Relaxed structures from a DFT study of these cases:
- Hf on Zn's site with added H near the interface of amorphous HfO2 on amorphous InGaZn4O7
- Hf on Zn's site near the interface of amorphous HfO2 on amorphous InGaZn4O7

They can include metastable forms and reference structures, such as a clean host or a free molecule. Learned potentials proposed many of the starting structures, and made any amorphous part.

A periodic cell (Ga11HHf41In11O157Zn43, charge +3), relaxed in r2SCAN:
264
Lattice="11 0 0 0 11 0 0 0 26.5684" pbc="T T T"
O 4.386 8.586 0.119
O 2.919 6.486 0.649
O 10.904 7.131 0.573
In 1.544 2.515 0.823
O 6.758 8.985 0.925
O 9.71 9.521 0.872
Zn 0.177 10.794 1.038
Zn 7.305 7.119 1.116
O 6.147 5.558 1.3
Zn 2.841 8.38 1.428
Zn 5.869 1.793 1.457
O 1.329 4.467 1.476
O 5.146 10.975 1.541
O 1.833 9.956 1.584
In 7.981 10.533 1.577
O 10.887 1.595 1.972
Zn 4.395 6.012 1.953
Zn 3.312 0.047 2.203
Zn 10.15 7.958 2.193
O 7.799 1.466 2.267
O 2.636 1.862 2.48
Zn 5.539 9.166 2.523
O 5.389 3.257 2.591
O 8.902 4.141 2.615
Ga 9.315 2.378 2.699
Zn 6.926 4.364 2.665
O 8.405 7.248 2.778
O 4.246 7.816 2.843
Zn 1.467 5.171 3.232
O 3.444 5.439 3.619
O 7.054 9.973 3.596
Zn 0.976 1.845 3.707
O 0.097 6.493 3.655
In 3.733 3.223 3.751
O 10.224 9.158 3.927
In 9.057 5.679 4.096
O 3.98 10.57 4.058
Zn 5.78 0.213 4.429
O 9.951 1.884 4.449
O 1.72 3.522 4.449
Zn 8.166 8.614 4.381
Ga 3.648 7.092 4.54
O 7.103 4.866 4.593
O 2.172 8.324 4.556
Zn 10.109 10.95 4.653
Ga 0.385 7.939 4.769
O 5.032 2.064 5.047
O 1.248 0.289 5.104
Ga 2.694 10.004 5.168
Zn 6.365 3.372 5.474
O 8.256 7.178 5.67
O 5.018 7.415 5.718
Zn 1.041 4.65 5.927
O 10.05 4.926 5.854
Zn 6.504 6.166 6.003
Zn 9.551 3.027 6.06
O 8.963 10.517 6.152
O 2.342 6.046 6.344
O 5.984 10.823 6.44
O 0.076 7.936 6.583
Ga 1.187 1.283 6.681
Zn 4.637 1.303 6.759
O 7.766 2.408 6.753
O 0.412 2.903 6.926
O 5.44 4.587 6.888
Zn 5.287 8.966 6.854
O 3.173 9.429 6.898
Ga 7.668 0.502 6.959
In 9.482 6.526 7.295
Zn 10.149 9.549 7.321
O 2.854 1.119 7.473
Zn 3.753 5.301 7.458
Zn 2.009 7.633 7.516
O 0.37 0.082 7.856
O 7.767 5.455 8.065
In 6.673 3.637 8.404
O 6.284 8.28 8.434
O 5.248 2.083 8.47
Ga 2.587 10.377 8.493
Zn 0.742 3.855 8.656
O 10.806 5.576 8.706
O 9.325 8.375 8.718
O 7.676 0.192 8.782
O 2.691 4.078 8.838
O 3.532 6.826 8.961
O 1.557 8.869 9.032
Zn 3.341 2.282 9.176
Zn 5.827 0.512 9.373
O 4.304 10.283 9.369
Ga 0.329 0.875 9.556
In 6.753 6.441 9.579
Zn 4.561 8.344 9.666
O 10.913 2.591 9.85
In 7.597 9.303 9.874
O 2.126 0.609 9.993
H 1.237 7.002 10.02
O 5.471 4.813 10.059
In 10.762 8.966 10.184
O 7.449 3.005 10.428
In 3.422 5.319 10.434
Ga 10.265 5.734 10.412
O 9.957 10.98 10.36
Zn 8.231 1.205 10.578
O 8.486 6.066 10.871
O 0.743 6.985 10.867
O 6.135 7.915 10.964
O 4.084 2.151 11.078
O 6.641 10.951 11.163
In 3.833 0.058 11.391
Zn 5.691 3.276 11.371
O 8.952 8.845 11.485
Zn 8.419 4.196 11.65
O 10.44 4.479 11.726
Zn 10.723 2.528 11.787
O 3.897 9.026 11.752
O 0.902 9.602 11.862
O 2.265 4.429 12
O 3.753 6.573 12.209
Zn 2.607 2.545 12.287
Hf 2.16 8.164 12.349
Zn 9.57 10.533 12.323
O 9.118 1.492 12.437
Zn 8.349 7.324 12.511
Ga 5.17 7.76 12.623
O 0.996 1.639 12.95
Zn 0.672 5.178 13.093
Zn 6.457 10.926 13.14
O 5.239 3.901 13.179
O 4.461 0.386 13.402
O 6.653 6.94 13.421
Zn 3.569 4.951 13.454
O 8.297 4.073 13.562
Zn 1.023 10.704 13.648
O 1.358 6.901 13.711
O 9.576 6.596 13.863
O 6.757 1.699 14.012
Zn 6.579 5.012 13.962
O 10.217 9.89 14.029
Ga 8.494 2.28 14.062
O 2.343 9.197 14.085
O 2.979 2.759 14.267
O 7.288 9.61 14.291
Zn 10.72 8.015 14.401
O 4.682 8.181 14.537
O 0.009 4.098 14.611
Hf 4.919 2.241 14.7
Zn 4.05 10.125 14.924
Hf 1.103 2.415 15.006
O 3.112 5.554 15.198
O 9.712 1.598 15.331
Hf 9.358 5.168 15.296
O 1.364 0.472 15.466
Hf 2.603 7.508 15.487
Hf 6.672 7.834 15.463
Hf 8.857 10.261 15.526
O 7.361 5.846 15.578
O 5.074 3.784 16.04
O 4.737 0.776 16.084
O 0.74 7.96 16.114
O 8.589 8.323 16.147
O 8.203 3.682 16.167
O 7.616 0.561 16.482
O 1.836 3.217 16.733
O 3.135 9.192 16.699
O 5.616 6.727 16.947
O 5.958 9.232 16.902
O 10.331 9.972 16.881
Hf 3.333 4.657 17.006
O 9.833 6 17.042
Hf 1.396 10.294 17.111
Hf 8.746 2.104 17.324
Hf 6.622 4.796 17.333
O 3.037 6.678 17.467
Hf 5.88 0.185 17.631
Hf 10.263 7.919 17.587
Hf 4.59 8.084 18
O 10.218 3.558 18.113
O 1.929 0.798 18.202
O 10.208 1.068 18.366
O 7.244 3.015 18.352
O 4.801 4.517 18.441
Hf 0.871 2.425 18.585
O 7.68 5.908 18.717
O 0.761 9.077 18.7
O 7.521 0.45 18.942
O 4.696 10.018 18.881
O 8.893 8.668 18.962
O 2.236 4.076 19.109
O 5.12 1.626 19.178
Hf 9.501 5.14 19.22
O 0.139 6.572 19.192
Hf 9.286 10.667 19.615
O 5.548 7.526 19.744
Hf 4.175 3.396 20.044
Hf 7.155 2.093 20.337
Hf 7.619 7.727 20.259
O 8.585 3.684 20.436
Hf 1.577 5.617 20.363
Hf 4.349 0.115 20.508
O 0.548 2.148 20.553
O 2.644 7.455 20.633
Hf 1.193 8.931 20.608
O 2.409 10.484 20.66
O 8.915 1.175 20.886
O 10.796 4.705 20.897
O 8.872 6.44 20.986
O 10.809 10.399 21.026
O 3.293 1.843 21.058
O 5.846 3.527 21.097
O 8.252 9.577 21.242
O 3.399 4.893 21.301
O 6.118 0.604 21.42
Hf 4.636 7.42 21.646
Hf 9.898 2.794 21.671
O 4.687 9.496 21.787
Hf 1.57 0.941 21.876
O 10.95 7.91 22.043
O 6.657 8.012 22.129
O 1.312 5.83 22.453
O 5.679 5.917 22.581
Hf 10.029 5.971 22.613
O 7.777 2.578 22.681
Hf 6.541 10.066 22.668
O 1.576 3.059 22.898
O 1.516 9.634 22.937
Hf 9.873 9.87 22.86
O 10.802 1.128 23.013
Hf 6.459 4.115 23.013
Hf 2.804 4.496 23.24
O 10.189 3.97 23.323
O 3.541 7.377 23.358
O 8.158 5.487 23.486
Hf 1.494 7.635 23.52
O 4.561 3.464 23.64
O 8.249 10.87 23.552
O 2.557 0.859 23.675
O 8.861 8.19 23.709
Hf 7.037 7.126 24.085
O 5.689 0.616 24.223
O 10.894 6.712 24.545
O 6.037 8.934 24.475
Hf 0.376 2.484 24.575
Hf 7.686 1.486 24.659
O 10.733 9.689 24.741
O 2.386 5.709 24.848
Hf 4.067 1.833 24.867
Hf 1.829 10.424 24.921
O 7.117 3.561 25.007
Zn 9.035 4.142 25.025
O 9.457 2.073 25.198
O 5.556 6.09 25.205
O 2.107 8.434 25.299
O 2.329 2.953 25.45
Hf 3.879 7.149 25.459
Hf 9.804 8.124 25.676
O 3.617 0.012 25.81
O 10.899 4.119 25.821
O 8.12 7.069 25.895
O 0.839 0.886 26.002
Hf 5.523 10.169 26.091
O 7.239 0.376 26.307
Zn 5.852 4.39 26.296
O 5.03 2.602 26.42
Hf 1.046 5.658 26.446

A periodic cell (Ga11HHf41In11O157Zn43, charge +3), relaxed in r2SCAN:
264
Lattice="11 0 0 0 11 0 0 0 26.5684" pbc="T T T"
O 4.399 8.589 0.106
O 2.932 6.485 0.64
O 10.916 7.127 0.574
In 1.55 2.515 0.819
O 6.78 8.985 0.905
O 9.727 9.516 0.873
Zn 0.197 10.788 1.034
Zn 7.318 7.118 1.109
O 6.166 5.552 1.295
Zn 5.888 1.798 1.448
Zn 2.852 8.38 1.397
O 1.346 4.468 1.48
O 5.163 10.977 1.53
O 1.84 9.944 1.615
In 7.999 10.536 1.56
Zn 4.403 5.988 1.922
O 10.896 1.593 1.971
Zn 3.331 0.041 2.192
Zn 10.156 7.952 2.192
O 7.812 1.465 2.261
O 2.653 1.854 2.469
Zn 5.563 9.176 2.496
O 5.411 3.259 2.593
O 8.911 4.137 2.647
Ga 9.324 2.373 2.707
Zn 6.94 4.379 2.676
O 8.416 7.238 2.781
O 4.287 7.809 2.809
Zn 1.493 5.162 3.241
O 3.471 5.433 3.614
O 7.08 9.966 3.586
Zn 0.989 1.822 3.688
In 3.752 3.202 3.747
O 0.11 6.466 3.679
O 10.243 9.143 3.939
O 4.004 10.529 4.041
In 9.061 5.68 4.124
Zn 5.798 0.19 4.43
Zn 8.169 8.597 4.374
O 9.957 1.867 4.454
O 1.736 3.493 4.455
Ga 3.74 7.101 4.484
O 7.102 4.885 4.614
O 2.213 8.273 4.606
Zn 10.097 10.932 4.671
Ga 0.401 7.925 4.771
O 5.058 2.029 5.029
O 1.257 0.265 5.07
Ga 2.71 9.992 5.152
Zn 6.397 3.341 5.43
O 8.305 7.193 5.688
O 5.044 7.392 5.74
Zn 0.975 4.596 5.916
O 10.018 4.905 5.893
Zn 9.526 2.997 6.069
Zn 6.54 6.142 6.089
O 8.985 10.538 6.205
O 2.323 5.924 6.363
O 5.997 10.798 6.435
Ga 1.199 1.286 6.63
O 0.137 7.925 6.599
Zn 4.714 1.316 6.783
O 7.747 2.404 6.759
O 5.397 4.477 6.847
O 0.384 2.871 6.943
Zn 5.317 8.951 6.874
O 3.163 9.418 6.903
Ga 7.656 0.496 7.004
Zn 3.651 4.957 7.3
In 9.495 6.535 7.347
Zn 2.089 7.603 7.338
Zn 10.166 9.528 7.344
O 2.886 1.153 7.371
O 0.444 0.036 7.816
O 7.646 5.527 7.98
In 6.642 3.644 8.406
Ga 2.62 10.497 8.42
O 5.239 2.068 8.519
O 6.272 8.321 8.482
Zn 0.638 3.862 8.69
O 7.632 0.246 8.82
O 2.63 4.087 8.828
O 10.77 5.596 8.766
O 9.384 8.398 8.767
O 1.56 8.954 9.032
Zn 3.337 2.309 9.211
O 3.31 7.132 9.158
H 2.181 8.235 9.377
Ga 0.246 0.89 9.479
O 4.212 10.361 9.459
Zn 5.756 0.573 9.62
In 6.756 6.46 9.62
O 10.708 2.573 9.793
Zn 4.631 8.463 9.792
O 2.059 0.771 9.865
In 7.651 9.341 9.879
O 5.375 4.874 10.011
In 10.798 8.956 10.342
O 7.399 3.076 10.418
In 3.321 5.439 10.377
O 9.989 10.931 10.371
Zn 8.242 1.286 10.537
Ga 10.374 5.898 10.51
O 8.51 6.097 10.858
O 6.196 7.934 11.013
O 4.075 2.07 11.091
O 0.61 7.164 11.148
O 6.779 10.952 11.205
Zn 5.616 3.318 11.344
O 8.953 8.861 11.535
In 3.371 10.986 11.476
Zn 8.458 4.236 11.614
O 10.464 4.487 11.7
Zn 10.735 2.539 11.757
O 3.929 8.996 11.794
O 1.329 9.829 11.769
O 2.259 4.475 11.961
Zn 2.632 2.609 12.276
O 3.759 6.579 12.254
Zn 9.367 10.588 12.35
O 9.102 1.537 12.406
Hf 2.155 8.043 12.361
Zn 8.338 7.319 12.52
Ga 5.176 7.787 12.658
O 1.014 1.67 12.916
Zn 0.635 5.189 13.1
Zn 6.342 10.915 13.116
O 5.222 3.899 13.171
O 4.36 0.375 13.39
O 6.645 6.936 13.444
O 8.285 4.081 13.535
Zn 3.561 4.955 13.453
Zn 1.018 10.683 13.62
O 1.367 6.85 13.803
O 9.574 6.582 13.87
O 6.723 1.684 13.997
Ga 8.455 2.292 14.045
Zn 6.568 5.004 13.953
O 10.226 9.865 13.95
O 2.307 9.126 14.115
O 2.968 2.796 14.259
O 7.268 9.622 14.267
Zn 10.724 7.997 14.422
O 10.986 4.073 14.612
O 4.682 8.184 14.577
Hf 4.897 2.223 14.692
Zn 4.002 10.11 14.914
Hf 1.105 2.409 14.981
O 3.151 5.545 15.215
O 9.671 1.548 15.289
Hf 9.345 5.154 15.294
O 1.363 0.461 15.432
Hf 2.603 7.49 15.512
Hf 6.667 7.825 15.473
Hf 8.854 10.274 15.472
O 7.353 5.829 15.584
O 5.077 3.754 16.044
O 4.729 0.758 16.08
O 8.196 3.646 16.138
O 0.735 7.958 16.147
O 8.59 8.324 16.113
O 7.604 0.536 16.47
O 1.829 3.205 16.721
O 3.122 9.182 16.729
O 10.318 9.973 16.827
O 5.964 9.217 16.917
Hf 3.335 4.638 17.007
O 9.816 5.993 17.043
O 5.613 6.714 16.956
Hf 1.377 10.284 17.089
Hf 8.736 2.077 17.311
Hf 6.618 4.781 17.328
O 3.035 6.654 17.499
Hf 5.879 0.169 17.621
Hf 10.233 7.925 17.567
Hf 4.586 8.073 18.007
O 10.211 3.543 18.101
O 1.922 0.789 18.177
O 10.212 1.053 18.347
O 7.255 3.012 18.346
O 4.808 4.503 18.441
Hf 0.871 2.416 18.567
O 7.679 5.9 18.719
O 0.69 9.118 18.706
O 7.537 0.458 18.926
O 8.862 8.677 18.942
O 4.706 10.008 18.889
O 2.24 4.062 19.103
O 5.126 1.619 19.176
Hf 9.506 5.135 19.205
O 0.141 6.577 19.183
Hf 9.298 10.66 19.608
O 5.55 7.512 19.745
Hf 4.179 3.387 20.039
Hf 7.62 7.716 20.247
Hf 7.163 2.089 20.326
Hf 1.584 5.62 20.338
O 8.589 3.684 20.435
Hf 4.356 0.109 20.506
O 0.554 2.14 20.543
O 2.647 7.463 20.617
Hf 1.188 8.93 20.595
O 2.412 10.479 20.646
O 8.923 1.173 20.877
O 10.807 4.702 20.882
O 8.885 6.44 20.975
O 10.816 10.406 21.033
O 3.298 1.837 21.057
O 5.851 3.52 21.093
O 8.264 9.57 21.24
O 3.41 4.902 21.285
O 6.131 0.596 21.413
Hf 4.64 7.417 21.64
Hf 9.907 2.791 21.659
O 4.693 9.492 21.788
Hf 1.574 0.935 21.865
O 10.95 7.917 22.042
O 6.665 8.005 22.12
O 1.318 5.839 22.436
O 5.681 5.915 22.584
Hf 10.041 5.965 22.595
O 7.786 2.573 22.678
Hf 6.554 10.057 22.657
O 1.59 3.068 22.895
O 1.53 9.635 22.931
Hf 9.877 9.87 22.856
O 10.812 1.13 23.01
Hf 6.466 4.112 23.002
Hf 2.815 4.508 23.222
O 10.201 3.968 23.314
O 3.541 7.372 23.351
O 8.168 5.485 23.472
Hf 1.496 7.639 23.513
O 8.255 10.87 23.547
O 4.567 3.466 23.636
O 2.56 0.866 23.671
O 8.862 8.195 23.712
Hf 7.048 7.121 24.078
O 5.694 0.616 24.223
O 10.901 6.709 24.54
O 6.043 8.93 24.466
Hf 7.697 1.49 24.647
Hf 0.388 2.485 24.567
O 10.743 9.682 24.736
O 2.394 5.707 24.842
Hf 4.072 1.838 24.863
Hf 1.836 10.426 24.909
O 7.126 3.563 24.997
Zn 9.045 4.144 25.013
O 9.467 2.076 25.191
O 5.566 6.092 25.206
O 2.115 8.435 25.296
Hf 3.889 7.151 25.444
O 2.335 2.949 25.454
Hf 9.814 8.117 25.67
O 3.622 0.013 25.806
O 10.907 4.118 25.82
O 8.134 7.053 25.891
O 0.847 0.879 26.002
Hf 5.535 10.175 26.073
O 7.249 0.381 26.299
Zn 5.866 4.389 26.286
O 5.036 2.605 26.418
Hf 1.056 5.653 26.442

A periodic cell (Ga11HHf41In11O157Zn43, charge +3), relaxed in r2SCAN:
264
Lattice="11 0 0 0 11 0 0 0 26.5684" pbc="T T T"
O 4.403 8.581 0.117
O 10.911 7.137 0.588
O 2.936 6.48 0.652
In 1.548 2.541 0.814
O 6.76 8.983 0.944
O 9.716 9.526 0.893
Zn 7.32 7.126 1.147
Zn 0.171 10.811 1.058
O 6.16 5.562 1.301
Zn 5.875 1.809 1.478
O 1.332 4.482 1.483
Zn 2.867 8.377 1.452
O 1.867 9.973 1.473
O 5.173 10.986 1.528
In 7.982 10.532 1.603
O 10.888 1.611 1.975
Zn 4.409 6.002 1.976
Zn 3.324 0.062 2.163
Zn 10.153 7.961 2.223
O 7.804 1.48 2.26
O 2.649 1.875 2.457
O 5.386 3.282 2.59
O 8.908 4.152 2.641
Zn 5.54 9.169 2.558
Ga 9.316 2.387 2.723
Zn 6.934 4.378 2.687
O 8.408 7.264 2.802
O 4.252 7.806 2.856
Zn 1.467 5.173 3.249
O 3.445 5.435 3.631
O 7.061 9.982 3.602
Zn 0.985 1.848 3.689
O 0.105 6.5 3.665
In 3.736 3.222 3.765
O 10.25 9.166 3.939
O 3.996 10.561 4.003
In 9.054 5.702 4.124
Zn 5.781 0.222 4.434
O 9.952 1.884 4.468
O 1.721 3.518 4.454
O 2.187 8.338 4.543
Zn 8.189 8.668 4.455
O 7.106 4.871 4.615
Ga 3.644 7.081 4.574
Zn 10.119 10.952 4.692
Ga 0.406 7.942 4.787
O 5.036 2.058 5.047
O 1.268 0.301 5.061
Ga 2.723 10.02 5.147
Zn 6.375 3.361 5.473
O 8.269 7.19 5.692
O 5.037 7.389 5.73
Zn 1.042 4.664 5.941
O 10.047 4.941 5.875
Zn 9.55 3.042 6.08
Zn 6.526 6.149 6.058
O 8.898 10.443 6.118
O 2.347 6.074 6.331
O 5.982 10.822 6.428
Ga 1.187 1.329 6.623
O 0.087 7.933 6.592
Zn 4.676 1.309 6.788
O 7.764 2.401 6.758
Zn 5.298 8.96 6.848
O 0.425 2.948 6.927
O 5.405 4.532 6.887
O 3.244 9.469 6.863
Ga 7.659 0.487 6.968
In 9.485 6.541 7.328
Zn 10.149 9.545 7.317
O 2.853 1.132 7.395
Zn 3.744 5.301 7.434
Zn 1.988 7.613 7.595
O 0.23 0.178 7.729
O 7.697 5.48 8.017
In 6.643 3.625 8.408
O 6.288 8.318 8.447
Ga 2.632 10.44 8.422
O 5.234 2.051 8.527
Zn 0.66 3.882 8.694
O 10.807 5.635 8.743
O 9.372 8.389 8.741
O 7.651 0.219 8.789
O 2.635 4.09 8.827
O 3.565 6.874 8.927
O 1.552 8.998 8.941
Zn 3.317 2.304 9.182
Ga 0.235 0.904 9.433
O 4.228 10.328 9.467
Zn 5.782 0.522 9.561
In 6.725 6.441 9.577
Zn 4.583 8.402 9.685
O 2.044 0.761 9.848
O 10.708 2.588 9.78
In 7.668 9.306 9.851
O 5.41 4.821 10.072
In 10.88 8.964 10.22
O 7.409 3.023 10.429
In 3.344 5.379 10.376
O 10.007 10.933 10.364
Zn 8.259 1.242 10.506
Ga 10.34 5.923 10.466
O 8.486 6.093 10.846
O 6.163 7.907 10.968
O 4.042 2.059 11.108
O 0.603 7.157 11.143
O 6.788 10.926 11.184
Zn 5.62 3.249 11.34
In 3.395 10.966 11.439
O 8.999 8.839 11.494
Zn 8.444 4.227 11.576
Zn 10.699 2.533 11.72
O 10.44 4.493 11.653
O 3.923 8.963 11.783
O 1.332 9.855 11.781
O 2.236 4.451 11.959
Zn 2.57 2.568 12.263
O 3.736 6.544 12.257
Hf 2.135 8.064 12.311
Zn 9.424 10.554 12.3
O 9.098 1.498 12.409
Zn 8.342 7.324 12.479
Ga 5.168 7.746 12.598
O 0.942 1.689 12.941
Zn 0.601 5.254 12.983
Zn 6.365 10.922 13.089
O 5.242 3.892 13.191
O 4.381 0.352 13.395
Zn 3.575 4.889 13.388
O 6.643 6.944 13.416
O 8.342 4.073 13.528
Zn 1.018 10.688 13.616
O 1.353 6.895 13.778
Zn 6.618 5.002 13.911
O 9.559 6.593 13.866
O 6.722 1.691 14.007
Ga 8.462 2.274 14.016
O 10.213 9.876 13.967
O 2.321 9.149 14.107
O 2.941 2.751 14.242
O 7.235 9.603 14.276
Zn 10.712 8.006 14.401
O 4.624 8.064 14.608
Hf 4.868 2.221 14.685
O 0.16 4.242 14.658
Zn 4.009 10.104 14.903
Hf 1.026 2.379 14.982
H 1.84 5.053 15.043
O 2.768 5.364 15.181
O 9.769 1.703 15.28
Hf 9.368 5.156 15.283
O 1.362 0.444 15.441
Hf 6.659 7.808 15.443
Hf 2.589 7.543 15.478
Hf 8.834 10.219 15.477
O 7.356 5.825 15.552
O 4.976 3.81 16.041
O 4.741 0.786 16.094
O 0.739 7.976 16.138
O 8.58 8.306 16.117
O 8.195 3.683 16.166
O 7.654 0.56 16.442
O 1.812 3.153 16.728
O 3.112 9.18 16.727
O 10.304 9.966 16.841
O 5.957 9.24 16.872
O 9.833 5.997 17.028
O 5.701 6.731 16.996
Hf 3.319 4.56 17.137
Hf 1.368 10.283 17.1
Hf 8.761 2.1 17.31
Hf 6.64 4.792 17.332
O 3.128 6.615 17.369
Hf 5.903 0.187 17.62
Hf 10.239 7.915 17.579
Hf 4.629 8.089 17.987
O 10.229 3.544 18.105
O 1.941 0.763 18.202
O 10.231 1.046 18.342
O 7.253 2.987 18.338
O 4.831 4.483 18.485
Hf 0.87 2.38 18.579
O 7.7 5.868 18.719
O 0.699 9.094 18.708
O 7.554 0.442 18.917
O 8.872 8.655 18.945
O 4.733 10.011 18.872
O 2.278 4.064 19.076
O 5.135 1.609 19.183
Hf 9.524 5.123 19.225
O 0.17 6.553 19.187
Hf 9.308 10.645 19.616
O 5.564 7.529 19.744
Hf 4.201 3.359 20.095
Hf 7.182 2.077 20.331
Hf 7.633 7.718 20.275
O 8.612 3.663 20.425
Hf 1.591 5.593 20.39
Hf 4.37 0.088 20.509
O 0.574 2.123 20.55
O 2.657 7.429 20.62
Hf 1.194 8.905 20.598
O 2.428 10.444 20.665
O 8.94 1.163 20.872
O 10.816 4.685 20.9
O 8.895 6.428 20.985
O 10.831 10.389 21.034
O 3.314 1.803 21.082
O 5.878 3.507 21.107
O 8.277 9.562 21.235
O 3.386 4.84 21.321
O 6.146 0.586 21.407
Hf 9.921 2.781 21.678
Hf 4.656 7.415 21.654
O 4.71 9.489 21.794
Hf 1.579 0.9 21.891
O 10.973 7.895 22.041
O 6.678 8.005 22.139
O 1.327 5.817 22.468
O 5.691 5.902 22.557
Hf 10.039 5.969 22.631
O 7.805 2.576 22.679
Hf 6.568 10.062 22.675
O 1.565 3.037 22.882
Hf 9.911 9.865 22.882
O 10.803 1.116 23.01
Hf 6.482 4.112 23.025
O 1.496 9.64 22.963
O 10.197 3.971 23.326
Hf 2.798 4.458 23.277
O 3.559 7.388 23.36
O 8.169 5.49 23.491
Hf 1.514 7.627 23.529
O 8.276 10.869 23.544
O 4.578 3.454 23.633
O 2.546 0.851 23.702
O 8.889 8.188 23.715
Hf 7.059 7.129 24.105
O 5.716 0.617 24.21
O 6.065 8.936 24.477
Hf 0.397 2.469 24.574
O 10.906 6.716 24.556
Hf 7.707 1.475 24.666
O 2.394 5.718 24.849
O 10.738 9.706 24.779
Hf 4.094 1.822 24.868
O 7.141 3.556 25.011
Zn 9.06 4.126 25.04
Hf 1.844 10.417 24.971
O 9.479 2.07 25.201
O 5.572 6.079 25.192
O 2.118 8.419 25.307
O 2.36 2.976 25.416
Hf 3.895 7.142 25.467
Hf 9.816 8.133 25.702
O 3.648 0.01 25.81
O 10.933 4.112 25.82
O 8.128 7.082 25.911
O 0.861 0.91 26.016
Hf 5.551 10.161 26.108
O 7.279 0.35 26.297
Zn 5.876 4.387 26.308
O 5.054 2.596 26.415
Hf 1.06 5.673 26.457
